Relaxed structures: Fm-3m Cu(111) on P63/mmc Hf(0001)

12 cells of Cu(111) on 7 of Hf(0001), with [1-21] along [5-4-10]; the film is strained by −3.7% and −3.7% in the plane and +2.2% along its normal. The learned potential PET-MAD placed the film on the substrate, for up to three pairs of terminations. DFT then relaxed up to 6 Å on each side of the interface, with the rest of the substrate held and the rest of the film rigid, and the same atoms of each slab alone.

The interface (Cu72Hf35), relaxed in r2SCAN+rVV10:
107
Lattice="-1.5914 8.269 0 -6.3655 -5.5126 0 0 0 35.84" pbc="T T F"
Hf -6.369 -1.838 6.524
Hf -3.186 -1.838 6.524
Hf -4.778 0.919 6.524
Hf -1.595 0.919 6.524
Hf -6.369 3.675 6.524
Hf -3.186 3.675 6.524
Hf -1.595 6.431 6.524
Hf -6.366 -3.676 8.944
Hf -4.775 -0.92 8.944
Hf -1.592 -0.92 8.944
Hf -6.366 1.836 8.944
Hf -3.183 1.836 8.944
Hf -4.775 4.593 8.944
Hf -1.592 4.593 8.944
Hf -6.365 -1.837 11.507
Hf -3.183 -1.837 11.507
Hf -4.774 0.919 11.507
Hf -1.591 0.919 11.507
Hf -6.365 3.675 11.507
Hf -3.183 3.675 11.507
Hf -1.591 6.431 11.507
Hf -6.368 -3.667 14.022
Hf -4.757 -0.925 14.037
Hf -6.387 1.833 14.033
Hf -3.185 1.866 14.037
Hf -1.596 -0.919 14.054
Hf -4.761 4.6 14.053
Hf -1.594 4.609 14.06
Hf -6.345 -1.864 16.472
Hf -3.197 -1.838 16.519
Hf -4.774 0.913 16.458
Hf -1.587 0.923 16.462
Hf -6.373 3.659 16.458
Hf -3.177 3.652 16.527
Hf -1.581 6.432 16.527
Cu -6.144 -5.11 18.739
Cu -5.247 -2.845 18.741
Cu -6.896 -0.871 18.846
Cu -4.519 -0.541 18.766
Cu -2.165 -0.112 18.83
Cu -6.107 1.384 18.77
Cu -3.633 1.79 18.77
Cu -1.28 2.311 18.751
Cu -5.198 3.601 18.819
Cu -2.893 -2.416 19.023
Cu -2.839 4.123 19.045
Cu -2.163 6.409 19.043
Cu -5.024 -4.182 20.912
Cu -6.621 -2.336 20.919
Cu -5.824 -0.027 20.943
Cu -3.452 0.406 20.935
Cu -1.057 0.872 20.916
Cu -5.016 2.245 20.933
Cu -4.258 -1.881 20.989
Cu -7.404 1.816 21
Cu -2.634 2.688 21.002
Cu -1.867 -1.413 21.081
Cu -4.234 4.531 21.078
Cu -1.832 5.02 21.087
Cu -6.352 -3.724 23.043
Cu -3.979 -3.258 23.097
Cu -5.571 -1.422 23.069
Cu -3.186 -0.963 23.102
Cu -0.775 -0.498 23.098
Cu -7.138 0.422 23.103
Cu -4.761 0.873 23.06
Cu -2.372 1.317 23.072
Cu -6.341 2.719 23.071
Cu -3.965 3.156 23.105
Cu -1.577 3.615 23.097
Cu -3.172 5.465 23.137
Cu -6.07 -5.105 25.191
Cu -5.274 -2.808 25.191
Cu -2.887 -2.349 25.191
Cu -6.865 -0.971 25.191
Cu -4.478 -0.511 25.191
Cu -2.091 -0.052 25.191
Cu -6.07 1.326 25.191
Cu -3.683 1.786 25.191
Cu -1.296 2.245 25.191
Cu -5.274 3.623 25.191
Cu -2.887 4.082 25.191
Cu -2.091 6.379 25.191
Cu -5 -4.184 27.269
Cu -6.592 -2.346 27.269
Cu -4.205 -1.887 27.269
Cu -1.818 -1.427 27.269
Cu -5.796 -0.049 27.269
Cu -3.409 0.41 27.269
Cu -1.022 0.87 27.269
Cu -7.387 1.788 27.269
Cu -5 2.248 27.269
Cu -2.613 2.707 27.269
Cu -4.205 4.545 27.269
Cu -1.818 5.004 27.269
Cu -6.327 -3.725 29.352
Cu -3.939 -3.266 29.352
Cu -5.531 -1.428 29.352
Cu -3.144 -0.969 29.352
Cu -0.757 -0.51 29.352
Cu -7.122 0.409 29.352
Cu -4.735 0.869 29.352
Cu -2.348 1.328 29.352
Cu -6.327 2.706 29.352
Cu -3.939 3.166 29.352
Cu -1.552 3.625 29.352
Cu -3.144 5.462 29.352

The strained slab of Fm-3m Cu(111) alone (Cu72), relaxed in r2SCAN+rVV10:
72
Lattice="-1.5914 8.269 0 -6.3655 -5.5126 0 0 0 24" pbc="T T F"
Cu -6.137 -5.079 6.722
Cu -5.341 -2.782 6.722
Cu -2.954 -2.323 6.722
Cu -6.933 -0.944 6.722
Cu -4.545 -0.485 6.722
Cu -2.158 -0.026 6.722
Cu -6.137 1.352 6.722
Cu -3.75 1.812 6.722
Cu -1.363 2.271 6.722
Cu -5.341 3.649 6.722
Cu -2.954 4.109 6.722
Cu -2.159 6.406 6.722
Cu -5.057 -4.166 8.826
Cu -6.648 -2.329 8.826
Cu -4.261 -1.869 8.826
Cu -1.874 -1.41 8.826
Cu -5.853 -0.032 8.826
Cu -3.466 0.428 8.826
Cu -1.079 0.887 8.826
Cu -7.444 1.806 8.826
Cu -5.057 2.265 8.826
Cu -2.67 2.725 8.826
Cu -4.261 4.562 8.826
Cu -1.874 5.022 8.826
Cu -6.369 -3.71 10.927
Cu -3.982 -3.251 10.927
Cu -5.573 -1.413 10.927
Cu -3.186 -0.954 10.927
Cu -0.799 -0.495 10.927
Cu -7.165 0.424 10.927
Cu -4.778 0.884 10.927
Cu -2.39 1.343 10.927
Cu -6.369 2.721 10.927
Cu -3.982 3.181 10.927
Cu -1.595 3.64 10.927
Cu -3.186 5.477 10.927
Cu -6.086 -5.095 13.037
Cu -5.29 -2.798 13.037
Cu -2.903 -2.338 13.037
Cu -6.881 -0.96 13.037
Cu -4.494 -0.501 13.037
Cu -2.107 -0.041 13.037
Cu -6.086 1.337 13.037
Cu -3.699 1.796 13.037
Cu -1.312 2.256 13.037
Cu -5.29 3.634 13.037
Cu -2.903 4.093 13.037
Cu -2.107 6.39 13.037
Cu -5.016 -4.173 15.114
Cu -6.608 -2.336 15.114
Cu -4.221 -1.876 15.114
Cu -1.834 -1.417 15.114
Cu -5.812 -0.039 15.114
Cu -3.425 0.421 15.114
Cu -1.038 0.88 15.114
Cu -7.404 1.799 15.114
Cu -5.016 2.258 15.114
Cu -2.629 2.718 15.114
Cu -4.221 4.555 15.114
Cu -1.834 5.015 15.114
Cu -6.343 -3.715 17.197
Cu -3.955 -3.255 17.197
Cu -5.547 -1.418 17.197
Cu -3.16 -0.958 17.197
Cu -0.773 -0.499 17.197
Cu -7.138 0.42 17.197
Cu -4.751 0.879 17.197
Cu -2.364 1.339 17.197
Cu -6.343 2.717 17.197
Cu -3.955 3.176 17.197
Cu -1.568 3.635 17.197
Cu -3.16 5.473 17.197
